Relaxed structures: amorphous SiO2/HfO2 with an oxide layer of 75% Tl and 25% Sn

Each slab has the added oxide between SiO2 below and HfO2 above. Learned potentials melted, quenched and relaxed it. DFT then relaxed only its middle, for up to 12 steps.

A slab (Hf24O103Si24Sn2Tl6), relaxed in r2SCAN:
159
Lattice="10.5 0 0 0 10.5 0 0 0 29" pbc="T T F"
O 6.726 3.791 5.095
O 4.233 2.712 5.165
O 1.91 1.123 5.554
O 9.252 4.657 5.591
Si 5.255 3.833 5.78
O 4.84 5.424 5.759
O 0.233 6.815 5.908
O 0.331 9.541 5.93
Si 3.357 1.663 6.081
Si 7.985 3.82 6.123
O 4.16 0.255 6.309
O 8.288 2.269 6.441
O 8.543 8.26 6.383
Si 10.364 5.351 6.546
Si 10.164 8.204 6.543
Si 1.011 0.326 6.656
O 1.026 4.237 6.689
O 6.202 9.382 6.783
O 4.175 7.852 6.915
Si 4.406 6.244 7.124
Si 4.647 9.438 7.162
O 10.489 1.35 7.361
O 2.946 2.609 7.362
O 5.408 3.419 7.377
Si 7.622 9.087 7.436
O 7.623 4.59 7.513
O 3.037 5.492 7.515
Si 8.918 1.454 7.679
Si 2.288 4.052 7.69
O 8.337 10.475 7.773
O 1.908 10.267 7.88
O 9.9 5.67 8.079
O 10.433 8.205 8.157
O 5.475 5.844 8.333
Si 6.268 4.406 8.366
O 4.267 9.809 8.703
O 7.386 8.302 8.822
O 8.599 2.178 9.077
Si 10.288 6.881 9.084
O 1.882 3.993 9.242
Si 2.806 10.18 9.267
O 6.598 3.748 9.786
O 3.13 6.348 9.874
Si 2.024 5.248 10.246
O 0.715 6.168 10.194
O 9.273 7.492 10.242
O 2.338 8.901 10.17
O 2.976 0.949 10.294
Si 7.834 2.816 10.37
Si 7.76 8.042 10.357
Si 3.189 7.675 10.824
O 4.788 7.89 10.882
O 7.228 1.536 11.132
O 7.046 6.771 11.121
O 7.455 9.395 11.178
O 8.817 3.614 11.342
O 4.928 5.198 11.642
O 5.114 0.252 11.737
Tl 0.449 2.267 11.725
O 2.283 4.523 11.662
Si 5.549 6.729 11.747
Si 3.739 1.107 11.784
Si 6.748 0.2 11.896
O 4.037 2.7 12.164
O 2.672 7.243 12.283
Si 3.755 4.303 12.378
O 2.754 0.483 12.884
Tl 0.195 7.752 13.097
Tl 8.379 5.151 13.172
O 5.479 7.164 13.294
O 7.188 0.183 13.43
O 3.589 4.91 13.875
Sn 3.637 6.953 14.14
O 0.946 1.821 14.543
O 2.443 8.474 14.552
Hf 1.867 10.41 14.606
Tl 8.506 1.479 14.706
O 10.383 9.848 14.839
Tl 5.603 9.772 15.343
O 0.544 4.58 15.479
O 10.277 7.087 15.595
O 4.643 7.04 15.844
O 7.675 8.075 16.003
Tl 4.77 3.63 16.104
O 2.911 0.288 16.169
Sn 0.458 2.748 16.156
Hf 9.503 8.874 16.323
O 7.472 4.981 16.401
Si 0.596 5.951 16.373
O 2.133 6.36 16.643
Hf 6.507 6.74 16.797
O 8.665 0.033 17.251
O 1.515 2.03 17.648
O 9.588 2.837 17.615
O 10.293 5.583 17.788
Hf 3.53 7.273 17.831
O 5.41 8.383 17.782
O 4.435 1.982 17.946
O 4.792 5.643 17.923
O 0.167 8.834 17.889
Hf 2.963 0.628 18.145
Hf 8.424 4.492 18.115
O 2.881 9.11 18.411
O 7.35 6.231 18.669
Si 8.292 10.472 18.831
O 6.845 3.669 19.042
O 6.865 0.738 19.07
O 2.111 6.937 19.347
O 7.74 8.996 19.257
Hf 0.398 2.257 19.446
O 1.524 0.466 19.623
Hf 5.535 2.179 19.552
Hf 5.726 5.452 19.646
Hf 1.067 8.807 19.584
Hf 5.795 9.189 19.56
O 1.601 3.793 19.65
Hf 0.693 5.561 19.684
O 9.413 0.565 19.87
O 4.474 0.314 19.983
O 9.551 4.014 19.982
O 4.79 7.352 20.033
O 4.534 3.88 20.141
O 10.148 7.347 20.141
O 0.444 2.127 21.705
O 5.694 2.129 21.704
O 0.442 5.617 21.706
O 5.693 5.619 21.706
O 0.44 9.118 21.702
O 5.69 9.123 21.701
O 3.167 2.119 21.905
O 8.415 2.121 21.899
O 3.164 5.617 21.905
O 8.415 5.62 21.902
O 3.162 9.115 21.899
O 8.413 9.121 21.893
Hf 4.276 0.367 22.186
Hf 9.528 0.371 22.184
Hf 4.281 3.869 22.192
Hf 9.531 3.87 22.189
Hf 4.276 7.367 22.188
Hf 9.527 7.37 22.185
Hf 1.692 2.117 23.292
Hf 6.942 2.119 23.288
Hf 1.691 5.615 23.294
Hf 6.942 5.62 23.291
Hf 1.689 9.113 23.289
Hf 6.941 9.119 23.284
O 0.394 0.371 23.658
O 2.834 0.362 23.712
O 5.645 0.373 23.658
O 8.086 0.367 23.709
O 0.397 3.87 23.666
O 2.84 3.865 23.718
O 5.648 3.873 23.668
O 8.09 3.868 23.712
O 0.394 7.367 23.661
O 2.835 7.367 23.716
O 5.646 7.374 23.659
O 8.087 7.373 23.71

A slab (Hf24O103Si24Sn2Tl6), relaxed in r2SCAN:
159
Lattice="10.5 0 0 0 10.5 0 0 0 29" pbc="T T F"
O 2.177 1.953 5.027
O 4.917 3.121 5.289
O 10.025 1.533 5.445
O 7.594 2.522 5.541
O 1.139 9.95 5.547
O 7.888 10.375 5.674
Si 1.027 1.058 5.805
Si 3.613 2.255 5.8
O 4.228 0.771 5.974
Si 8.544 1.323 6.09
Si 6.32 3.353 6.126
O 6.665 4.953 6.133
O 7.317 7.693 6.071
O 0.892 7.412 6.285
O 9.104 5.886 6.406
O 3.289 8.769 6.425
O 0.946 4.78 6.628
Si 1.653 8.799 6.594
Si 7.544 6.204 6.713
Si 7.343 9.203 6.674
Si 0.102 6.146 6.935
Si 4.272 9.977 6.943
O 3.107 3.1 7.1
O 5.803 9.532 7.066
O 1.308 1.248 7.411
O 6.145 2.661 7.604
Si 2.081 4.221 7.635
O 8.712 1.345 7.734
O 3.034 5.487 7.991
O 8.376 9.32 7.954
O 1.35 9.315 8.136
O 3.615 0.023 8.328
O 7.179 6.339 8.292
Si 2.012 0.276 8.522
O 10.498 6.438 8.515
Si 8.544 0.18 8.858
O 1.352 3.646 8.985
Si 5.78 2.963 9.207
Si 4.069 5.652 9.247
O 5.072 6.902 9.232
O 4.865 4.283 9.286
O 7.258 0.408 9.788
O 7.211 3.15 9.838
Si 6.784 6.963 9.79
O 9.802 10.449 9.873
O 1.758 0.761 10.005
Si 9.902 6.312 9.986
O 4.799 1.952 10.137
O 9.699 4.694 10.21
Si 0.486 3.708 10.333
O 8.566 7.111 10.286
O 6.535 8.516 10.33
Tl 3.694 8.652 10.5
O 3.141 5.897 10.581
Si 0.335 0.793 10.767
O 10.32 2.316 10.802
O 0.63 6.685 11.035
Si 6.86 9.931 11.034
O 6.511 5.972 11.108
Si 4.622 1.382 11.649
O 1.388 4.237 11.571
Si 1.912 5.788 11.617
O 5.471 10.494 11.689
Tl 7.799 3.671 11.773
O 3.146 0.991 12.229
O 7.96 9.99 12.199
O 0.613 0.283 12.278
Si 6.067 6.321 12.653
O 4.986 7.543 12.722
Tl 9.584 8.318 12.728
O 5.209 2.408 12.761
O 2.417 8.964 12.873
Si 2.098 0.028 13.032
O 5.262 4.967 13.068
O 2.277 6.178 13.113
O 7.351 6.673 13.57
Tl 8.586 1.307 13.848
Tl 9.472 5.328 13.794
Si 5.076 3.596 13.877
Sn 3.42 7.548 14
O 1.877 0.424 14.601
Tl 6.673 9.007 14.632
O 3.705 3.582 14.739
O 6.402 3.419 14.813
O 4.268 9.232 14.94
O 4.507 6.575 15.442
O 1.758 7.907 15.506
Sn 2.678 9.685 15.961
O 1.287 4.95 16.164
O 8.583 4.942 16.234
Hf 3.02 3.68 16.594
Hf 6.875 3.624 16.7
O 8.551 2.434 16.814
O 1.347 2.498 16.794
O 4.934 2.783 16.936
Hf 10.213 3.847 16.993
Hf 1.446 6.655 17.272
Hf 4.9 6.679 17.308
O 10.044 7.941 17.363
O 6.758 7.983 17.398
Hf 8.432 6.587 17.519
O 3.216 8.112 17.482
O 2.989 0.305 17.607
O 6.489 5.418 17.557
O 3.282 5.435 17.652
O 6.676 0.382 18.026
O 10.182 0.323 18.062
O 10.21 5.521 18.087
Hf 5.012 1.553 18.542
Hf 8.435 1.303 18.583
Hf 1.38 1.412 18.57
O 3.125 2.743 18.745
O 6.739 2.84 18.748
O 10.21 2.862 18.794
Hf 6.601 9.001 19.144
Hf 10.197 8.958 19.14
O 1.442 7.36 19.301
Hf 3.171 8.962 19.279
O 8.373 7.253 19.392
O 4.926 7.427 19.362
O 4.821 10.084 19.447
O 8.412 9.866 19.538
O 1.463 9.992 19.558
O 8.428 4.643 20.31
O 1.445 4.665 20.314
O 4.931 4.677 20.284
O 1.402 2.111 20.527
O 4.955 2.148 20.502
O 8.451 2.068 20.504
Hf 3.182 3.686 20.691
Hf 6.676 3.702 20.724
Hf 10.19 3.705 20.745
O 3.164 8.117 21.119
O 6.666 8.116 21.113
O 10.179 8.113 21.117
Hf 1.436 6.58 21.317
Hf 4.936 6.583 21.316
Hf 8.441 6.58 21.315
O 3.169 0.187 21.795
O 6.675 0.189 21.784
O 10.169 0.183 21.798
O 3.185 5.594 21.814
O 6.686 5.597 21.812
O 10.185 5.59 21.823
Hf 1.415 1.286 22.343
Hf 4.916 1.288 22.332
Hf 8.418 1.288 22.344
O 3.175 2.624 22.498
O 6.673 2.624 22.5
O 10.176 2.62 22.516
Hf 3.172 9.02 22.924
Hf 6.673 9.024 22.919
Hf 10.175 9.016 22.925
O 1.426 7.765 23.062
O 4.926 7.769 23.056
O 8.426 7.771 23.053
O 1.421 10.206 23.644
O 4.928 10.21 23.636
O 8.415 10.209 23.644

A slab (Hf24O103Si24Sn2Tl6), relaxed in r2SCAN:
159
Lattice="10.5 0 0 0 10.5 0 0 0 29" pbc="T T F"
O 7.251 0.693 5.211
O 0.292 7.362 5.242
O 4.544 0.043 5.295
O 9.718 9.804 5.327
O 3.735 7.748 5.436
O 1.915 9.595 5.367
O 5.562 2.706 5.685
O 0.119 4.393 5.66
Si 5.759 1.071 5.848
Si 0.486 8.895 5.811
Si 3.477 9.357 5.817
Si 8.717 0.44 5.943
O 9.642 1.796 5.941
O 4.323 5.068 5.941
Si 0.344 5.976 6.138
Si 3.5 6.407 6.398
Si 5.507 4.121 6.557
O 1.92 6.02 6.616
Si 10.071 3.192 6.654
O 6.832 5.11 6.688
O 9.479 6.137 7.068
O 5.866 0.78 7.444
O 8.721 3.647 7.419
O 0.529 8.757 7.446
O 3.595 9.379 7.445
O 8.28 10.356 7.414
Si 8.234 5.179 7.555
O 4.152 6.838 7.825
O 6.113 8.684 7.831
O 0.654 3.058 7.87
O 5.189 3.599 8.065
Si 6.819 10.139 8.098
Si 4.563 8.34 8.249
O 0.574 0.648 8.442
Si 0.458 9.596 8.818
O 7.655 5.776 8.932
Si 0.206 2.084 9.166
Si 5.216 3.715 9.637
O 9.68 9.438 9.704
O 6.913 10.332 9.678
O 9.179 2.339 9.808
O 4.403 8.656 9.796
O 1.761 8.919 9.774
O 4.445 5.136 9.877
Tl 0.798 6.156 9.983
O 6.775 3.607 10.131
O 1.15 2.306 10.449
Si 7.515 6.337 10.45
O 7.908 7.874 10.384
O 4.322 2.668 10.5
Si 3.09 8.642 10.741
Si 7.943 2.723 10.87
Si 9.175 8.661 11.041
O 8.761 5.625 11.17
Si 4.553 5.849 11.318
O 6.119 6.323 11.305
Si 7.047 10.431 11.293
O 3.379 7.057 11.409
O 7.164 1.502 11.523
O 10.337 7.817 11.696
O 3.201 9.82 11.835
O 8.409 9.789 11.919
Si 0.96 2.807 11.996
O 0.328 4.32 11.959
Si 3.984 2.946 12.079
O 5.768 9.887 12.082
O 8.422 3.437 12.247
O 4.451 4.545 12.361
Si 9.311 4.78 12.437
O 2.448 3.015 12.537
O 4.514 1.606 12.826
Si 4.416 10.447 12.8
O 0.118 1.826 12.93
O 9.342 5.523 13.817
Tl 0.743 7.309 13.864
O 4.19 9.848 14.238
Sn 10.062 0.984 14.63
O 8.294 0.242 14.819
O 0.885 10.07 14.841
Tl 1.37 4.149 15.636
Tl 8.288 4.583 15.828
O 10.272 2.253 16.131
Sn 4.994 4.308 16.095
Tl 4.942 9.404 16.185
O 3.41 3.029 16.267
O 3.064 7.864 16.346
Tl 8.024 9.189 16.319
Hf 1.583 9.345 16.529
O 10.127 8.234 16.744
O 3.137 0.122 16.898
O 5.441 3.13 17.807
O 4.69 5.557 17.773
O 0.769 0.148 17.884
Hf 3.532 1.932 17.933
O 8.812 5.867 18.028
O 8.451 0.523 18.085
O 8.462 3.136 18.082
O 1.47 5.642 18.1
O 5.316 0.629 18.154
Hf 10.199 1.946 18.228
O 1.607 2.684 18.234
Hf 3.234 6.897 18.158
Hf 10.375 7.011 18.452
O 1.68 8.273 18.527
Hf 6.901 1.948 18.595
O 4.279 8.307 18.962
O 6.909 8.796 19.285
O 3.532 3.289 19.625
Hf 5.156 4.621 19.639
Hf 8.519 4.644 19.633
O 10.282 3.418 19.739
Hf 1.652 4.274 19.658
O 10.036 8.593 19.707
Hf 5.194 9.806 19.691
Hf 8.474 9.811 19.739
Hf 1.338 9.903 19.683
O 3.176 0.366 19.952
O 6.776 3.346 19.996
O 10.271 0.713 20.13
O 3.289 5.846 20.083
O 6.771 5.827 20.137
O 6.852 0.697 20.227
O 10.277 5.899 20.188
O 1.528 4.718 21.795
O 5.027 4.716 21.793
O 8.524 4.718 21.796
O 1.529 9.969 21.792
O 5.026 9.965 21.794
O 8.525 9.968 21.791
O 1.528 1.995 21.988
O 5.026 1.992 21.988
O 8.526 1.994 21.987
O 1.526 7.243 21.986
O 5.026 7.24 21.988
O 8.526 7.243 21.987
Hf 3.276 0.877 22.279
Hf 6.776 0.877 22.278
Hf 10.276 0.88 22.275
Hf 3.275 6.127 22.276
Hf 6.775 6.127 22.279
Hf 10.275 6.128 22.279
Hf 1.528 3.463 23.379
Hf 5.027 3.462 23.377
Hf 8.527 3.463 23.378
Hf 1.527 8.713 23.375
Hf 5.027 8.711 23.377
Hf 8.527 8.713 23.375
O 3.277 4.754 23.75
O 6.777 10.004 23.75
O 10.275 10.006 23.744
O 3.276 2.313 23.805
O 6.777 2.313 23.804
O 10.276 2.315 23.803
O 6.774 4.754 23.751
O 10.276 4.756 23.752
O 3.275 7.563 23.801
O 6.777 7.563 23.804
O 10.276 7.566 23.803
O 3.276 10.004 23.751

A slab (Hf24O103Si24Sn2Tl6), relaxed in r2SCAN:
159
Lattice="10.5 0 0 0 10.5 0 0 0 29" pbc="T T F"
O 6.674 5.241 5.156
O 9.338 4.465 5.297
O 5.724 2.921 5.401
O 8.583 6.984 5.386
O 5.652 0.36 5.53
O 3.814 4.537 5.612
O 0.122 8.522 5.628
O 7.84 9.416 5.624
O 0.932 2.723 5.673
Si 8.158 5.497 5.786
O 5.369 8.294 5.776
O 1.144 0.239 5.871
Si 5.435 4.437 5.855
O 3.397 1.702 5.964
O 3.029 6.829 5.993
Si 9.041 8.372 6.042
Si 5.002 1.686 6.146
Si 6.322 9.556 6.19
Si 0.051 3.935 6.251
Si 1.845 1.586 6.373
O 1.177 5.092 6.473
O 2.973 9.179 6.518
Si 1.333 9.261 6.475
Si 2.759 5.348 6.574
Si 4.019 7.942 6.608
O 5.596 4.886 7.417
O 8.157 5.403 7.413
O 9.838 3.473 7.645
O 5.412 1.902 7.692
O 8.956 8.503 7.664
O 6.14 9.698 7.808
O 1.737 1.59 7.993
O 4.577 7.365 8.045
O 0.969 8.95 8.031
O 3.217 5.222 8.157
Si 8.679 4.283 8.464
Si 4.744 5.787 8.47
O 9.903 0.354 8.726
Si 9.995 9.21 8.677
O 7.448 3.324 8.922
Si 6.229 2.241 9.094
Si 0.675 1.28 9.199
Si 6.337 9.841 9.393
O 6.891 0.855 9.594
O 9.434 4.843 9.781
O 0.257 2.618 9.97
O 4.846 9.647 10.038
O 4.839 5.69 10.051
O 9.892 8.55 10.135
O 7.338 8.845 10.163
O 1.423 0.334 10.27
O 5.303 2.708 10.393
O 1.59 4.848 10.546
Si 0.161 4.102 10.645
Sn 2.902 6.341 10.588
Si 8.628 8.632 11.17
O 3.058 1.949 11.487
Si 4.549 9.756 11.624
Si 2.051 0.678 11.706
Si 4.632 2.118 11.778
O 8.556 7.174 11.906
O 2.984 9.85 12.011
O 5.281 0.641 12.094
Tl 7.848 3.357 12.21
O 10.191 3.964 12.159
O 8.772 9.809 12.256
O 5.235 8.551 12.422
O 3.539 6.39 12.495
O 6.276 6.219 12.775
O 1.024 0.972 12.886
Si 4.91 7.064 13.043
O 4.771 2.883 13.211
Si 7.761 6.734 13.269
O 8.383 5.357 13.961
Tl 10.363 9.799 13.964
Tl 0.611 3.048 14.132
Tl 0.816 6.536 14.247
Tl 7.057 10.037 14.218
O 7.792 7.843 14.402
O 4.697 7.289 14.613
Si 4.631 2.887 14.863
O 5.441 4.295 15.234
O 3.108 2.899 15.428
O 5.45 1.718 15.64
O 7.973 2.907 15.66
Hf 7.594 4.795 15.692
O 2.429 5.897 15.827
Hf 4.396 5.978 16.014
O 6.408 6.135 16.661
Tl 1.65 9.864 16.838
Hf 6.877 1.994 17.012
O 0.582 1.482 17.102
Hf 2.084 2.789 17.29
O 8.705 5.041 17.425
O 8.553 0.78 17.515
O 0.879 4.468 17.512
O 3.877 7.278 17.524
O 1.035 7.787 17.533
O 3.623 4.52 17.649
O 3.16 1.073 17.71
O 8.825 8.082 17.819
Hf 2.077 6.102 17.906
O 6.184 3.388 18.176
O 6.066 0.506 18.325
Hf 7.538 6.515 18.294
Sn 7.662 9.714 18.277
O 6.349 8.31 18.487
O 0.72 9.893 19.049
Hf 10.226 1.204 19.062
Hf 10.054 4.431 19.138
Hf 4.338 0.813 19.231
Hf 10.343 8.07 19.237
O 0.991 2.733 19.272
Hf 4.809 4.362 19.263
Hf 4.641 7.691 19.311
O 0.712 6.184 19.442
O 5.958 6.035 19.453
O 8.91 2.727 19.639
O 3.397 6.084 19.745
O 3.715 9.498 19.72
O 3.784 2.667 19.783
O 8.77 6.105 19.807
O 8.811 9.696 19.845
O 4.756 0.879 21.408
O 10.008 0.888 21.413
O 4.75 4.383 21.403
O 10.001 4.396 21.409
O 4.758 7.878 21.411
O 10.009 7.902 21.42
O 2.226 0.886 21.605
O 7.477 0.886 21.608
O 2.221 4.386 21.596
O 7.473 4.392 21.603
O 2.227 7.888 21.608
O 7.479 7.891 21.615
Hf 3.337 2.636 21.885
Hf 8.586 2.641 21.889
Hf 3.341 6.135 21.886
Hf 8.591 6.141 21.899
Hf 3.342 9.636 21.891
Hf 8.595 9.641 21.903
Hf 0.753 0.889 22.997
Hf 6.003 0.884 22.996
Hf 0.753 4.389 22.993
Hf 5.999 4.385 22.991
Hf 0.759 7.891 23.003
Hf 6.004 7.883 22.999
O 1.897 2.64 23.415
O 4.702 2.636 23.362
O 7.144 2.637 23.414
O 9.953 2.648 23.363
O 1.903 6.135 23.414
O 4.706 6.128 23.365
O 7.149 6.134 23.424
O 9.96 6.145 23.373
O 1.902 9.641 23.42
O 4.707 9.632 23.369
O 7.149 9.637 23.426
O 9.959 9.649 23.384

A slab (Hf24O103Si24Sn2Tl6), relaxed in r2SCAN:
159
Lattice="10.5 0 0 0 10.5 0 0 0 29" pbc="T T F"
O 9.456 5.36 5.239
O 4.896 7.964 5.234
O 6.75 5.894 5.26
O 4.37 0.25 5.535
O 0.571 7.324 5.535
O 1.628 4.806 5.621
O 2.514 9.02 5.636
O 4.18 5.397 5.692
Si 5.356 6.507 5.853
O 6.089 2.103 6.001
O 3.513 2.834 5.98
Si 0.357 5.767 5.974
Si 4.083 9.208 5.959
O 0.042 10.028 5.989
Si 8.049 5.33 6.065
Si 1.043 8.726 6.195
Si 3.06 4.377 6.293
Si 4.574 1.642 6.353
O 7.927 3.803 6.574
O 8.487 1.21 6.77
Si 7.349 2.369 6.982
Si 9.803 0.37 7.193
O 8.207 6.273 7.386
O 5.62 6.753 7.436
O 4.476 9.098 7.539
O 0.142 5.611 7.595
O 1.114 8.47 7.787
O 0.369 1.413 7.897
O 2.906 4.525 7.917
O 4.504 1.344 7.957
O 9.441 9.755 8.321
Si 4.758 7.742 8.373
O 6.78 2.412 8.518
Si 9.351 6.058 8.5
O 3.315 7.041 8.54
Si 0.017 8.71 8.945
Si 5.607 1.423 9.136
Si 2.913 5.606 9.164
O 9.536 7.465 9.195
O 2.21 0.496 9.437
O 6.379 0.054 9.547
Si 0.864 1.439 9.486
O 5.739 7.942 9.628
O 9.049 5.021 9.692
O 1.624 6.082 10.12
O 4.038 5.037 10.212
O 1.492 2.793 10.262
O 10.176 0.96 10.414
O 4.513 1.662 10.377
O 0.761 8.681 10.404
Si 3.37 0.469 10.546
Si 5.824 9.32 10.479
O 4.213 9.599 10.639
Si 0.988 7.215 11.154
Si 9.273 5.221 11.287
O 10.039 6.627 11.643
Si 1.265 3.405 11.754
O 10.308 4.077 11.757
Si 3.976 4.892 11.829
O 6.678 9.086 11.798
O 2.568 0.463 11.972
Tl 9.441 10.113 12.017
O 2.457 4.424 12.158
O 7.963 4.975 12.16
O 4.959 3.76 12.469
O 4.394 6.325 12.512
O 1.755 7.651 12.499
O 6.384 1.485 12.657
O 1.117 2.47 13.095
Tl 6.973 6.813 13.188
Si 5.309 2.428 13.305
Tl 8.569 2.923 13.39
Si 3.087 0.175 13.472
O 3.903 9.293 13.636
Sn 3.237 7.389 13.738
O 3.93 1.608 13.785
Tl 6.562 10.026 13.939
O 2.589 5.717 14.639
O 1.985 0.35 14.676
O 5.846 2.805 14.81
Sn 1.933 2.365 14.861
O 5.569 5.337 15.248
Tl 9.789 0.009 15.395
Si 6.089 3.946 15.888
O 3.785 7.637 15.852
O 0.335 2.36 16.026
O 3.045 3.373 16.148
Hf 3.734 5.446 16.152
O 7.546 3.684 16.496
Tl 7.415 7.874 16.78
O 5.11 3.957 17.255
O 9.514 9.193 17.722
O 2.35 6.284 17.751
O 5.187 6.54 17.766
Hf 3.689 7.914 17.84
O 2.213 1.202 17.863
O 9.028 1.24 17.872
O 9.318 6.491 17.869
O 1.924 8.943 17.925
Hf 0.361 2.35 18.016
O 5.657 1.59 18.058
Hf 3.749 2.632 18.197
Hf 7.572 2.623 18.224
Hf 0.278 7.86 18.362
O 1.787 3.635 18.632
O 9.46 3.645 18.696
O 4.143 9.483 19.023
O 7.231 9.476 19.204
O 7.113 4.222 19.328
Hf 8.895 5.426 19.44
Hf 5.594 5.536 19.437
Hf 9.056 10.332 19.387
Hf 2.113 10.427 19.424
Hf 5.713 0.171 19.508
Hf 2.276 5.308 19.54
O 4.029 4.165 19.552
O 0.405 1.223 19.809
O 3.767 1.371 19.936
O 0.402 6.337 19.902
O 3.782 6.749 19.934
O 0.299 9.154 19.9
O 7.441 1.424 19.984
O 7.292 6.632 19.971
O 2.095 0.198 21.592
O 5.605 0.198 21.594
O 9.096 0.196 21.597
O 2.096 5.448 21.593
O 5.603 5.449 21.595
O 9.096 5.445 21.596
O 2.095 2.721 21.785
O 5.598 2.723 21.787
O 9.095 2.721 21.793
O 2.097 7.972 21.784
O 5.6 7.973 21.788
O 9.098 7.971 21.79
Hf 0.345 1.606 22.079
Hf 3.847 1.609 22.076
Hf 7.346 1.605 22.081
Hf 0.346 6.857 22.078
Hf 3.848 6.858 22.076
Hf 7.348 6.856 22.08
Hf 2.097 4.192 23.174
Hf 5.598 4.192 23.177
Hf 9.096 4.192 23.18
Hf 2.099 9.442 23.175
Hf 5.601 9.442 23.177
Hf 9.099 9.441 23.179
O 3.849 0.235 23.545
O 3.846 5.484 23.546
O 0.347 0.234 23.552
O 7.348 0.232 23.555
O 0.347 3.044 23.604
O 3.845 3.044 23.6
O 7.344 3.042 23.607
O 0.345 5.484 23.55
O 7.346 5.482 23.553
O 0.35 8.294 23.602
O 3.848 8.294 23.602
O 7.349 8.291 23.606

A slab (Hf24O103Si24Sn2Tl6), relaxed in r2SCAN:
159
Lattice="10.5 0 0 0 10.5 0 0 0 29" pbc="T T F"
O 3.771 7.743 5.137
O 9.585 5.311 5.24
O 9.933 0.17 5.415
O 9.465 2.635 5.363
O 1.26 6.575 5.414
O 5.697 9.625 5.418
O 1.648 9.165 5.515
O 7.476 1.032 5.778
Si 2.315 7.725 5.833
O 9.752 8.157 5.793
O 6.062 6.858 5.908
Si 5.131 8.196 5.924
Si 10.224 6.617 5.979
Si 9.016 1.282 6.131
O 4.958 1.707 6.114
Si 0.182 9.459 6.131
Si 6.038 0.501 6.24
Si 9.757 3.975 6.169
O 5.662 4.224 6.482
O 0.708 3.971 6.886
Si 4.71 3.021 7.052
O 3.136 3.356 7.08
Si 5.891 5.716 7.082
O 8.655 4.036 7.357
O 2.402 7.455 7.443
O 9.818 6.382 7.55
O 4.741 8.423 7.495
O 0.458 9.829 7.707
O 6.136 0.165 7.8
O 9.345 1.273 7.752
Si 1.774 3.389 7.951
O 4.539 5.926 7.974
O 7.151 5.95 8.071
Si 8.667 5.42 8.191
Si 3.788 7.325 8.25
O 1.317 1.88 8.382
Si 0.189 0.711 8.54
O 5.104 2.772 8.597
O 1.931 4.332 9.252
Si 6.469 10.4 9.366
O 7.83 9.533 9.569
O 9.142 5.275 9.716
O 3.571 7.766 9.795
O 10.218 0.13 9.977
O 6.637 1.352 10.131
Si 5.478 2.489 10.102
O 5.197 9.71 10.088
O 9.808 7.837 10.244
Si 9.238 9.368 10.398
Si 3.825 9.112 10.694
O 4.112 2.001 10.814
O 5.912 3.879 10.806
Si 2.052 4.725 10.827
Si 9.783 6.293 10.813
O 2.47 10.074 10.789
O 3.574 5.299 11.135
O 0.81 5.745 11.157
O 1.98 3.348 11.72
Si 4.955 4.719 11.841
O 9.026 9.627 11.956
Si 3.316 2.49 12.141
O 8.766 6.153 12.058
O 3.848 9.039 12.354
O 5.959 5.809 12.458
Si 2.542 10.109 12.481
Tl 8.802 1.956 12.605
O 2.964 1.147 12.949
O 4.345 3.566 12.875
Si 7.427 6.383 13.011
O 7.218 7.992 13.059
Si 8.23 9.238 13.347
O 1.36 9.658 13.427
O 7.506 0.105 13.673
O 7.768 5.708 14.408
O 9.386 8.755 14.392
O 0.133 1.602 14.738
Tl 10.103 6.159 15.206
Sn 0.182 10.092 15.155
Tl 6.221 4.317 15.601
Tl 4.005 8.473 15.562
Tl 7.062 1.199 15.7
Tl 3.577 1.688 15.935
O 1.752 9.933 16.333
O 5.19 10.315 16.448
O 9.15 0.081 16.522
Sn 10.49 2.551 16.454
O 9.084 3.911 16.7
O 1.402 3.884 16.768
O 0.4 1.349 18.052
O 3.545 8.821 18.192
O 7.068 8.833 18.185
O 3.506 0.863 18.329
O 7.055 0.853 18.332
O 3.704 3.584 18.292
O 6.901 3.6 18.315
O 0.033 5.898 18.317
O 3.612 6.092 18.258
O 6.997 6.086 18.254
O 0.025 8.938 18.294
Hf 1.973 4.837 18.442
Hf 1.853 9.977 18.419
Hf 5.307 10.048 18.445
Hf 8.644 4.857 18.477
Hf 8.704 9.97 18.452
Hf 5.292 4.768 18.779
O 8.995 3.286 19.686
Hf 3.558 2.181 19.807
Hf 7.045 2.179 19.793
O 1.668 3.35 19.78
Hf 0.051 7.42 19.774
Hf 3.541 7.473 19.791
Hf 7.049 7.474 19.787
Hf 0.106 2.076 19.906
O 1.802 8.546 19.975
O 8.79 8.512 20.02
O 5.301 8.56 19.983
O 1.762 0.758 20.246
O 5.298 0.824 20.21
O 8.899 0.755 20.171
O 5.304 3.327 20.213
O 1.843 6.037 20.232
O 8.753 5.997 20.248
O 5.307 6.054 20.309
O 0.056 1.922 21.922
O 3.561 1.921 21.916
O 7.06 1.922 21.919
O 0.061 7.173 21.933
O 3.562 7.174 21.933
O 7.064 7.176 21.934
O 0.062 4.647 22.12
O 3.562 4.647 22.116
O 7.061 4.65 22.121
O 0.06 9.895 22.12
O 3.56 9.894 22.119
O 7.06 9.895 22.127
Hf 1.81 0.511 22.403
Hf 5.31 0.51 22.404
Hf 8.809 0.513 22.408
Hf 1.812 5.764 22.413
Hf 5.311 5.765 22.413
Hf 8.812 5.765 22.415
Hf 0.06 3.176 23.507
Hf 3.56 3.174 23.501
Hf 7.059 3.174 23.505
Hf 0.06 8.429 23.515
Hf 3.56 8.428 23.516
Hf 7.06 8.427 23.519
O 1.811 1.883 23.872
O 5.309 1.88 23.873
O 8.807 1.882 23.88
O 1.812 4.323 23.934
O 5.308 4.322 23.934
O 8.81 4.323 23.934
O 1.81 7.135 23.887
O 5.312 7.132 23.889
O 8.813 7.135 23.89
O 1.81 9.578 23.937
O 5.307 9.576 23.94
O 8.811 9.578 23.941
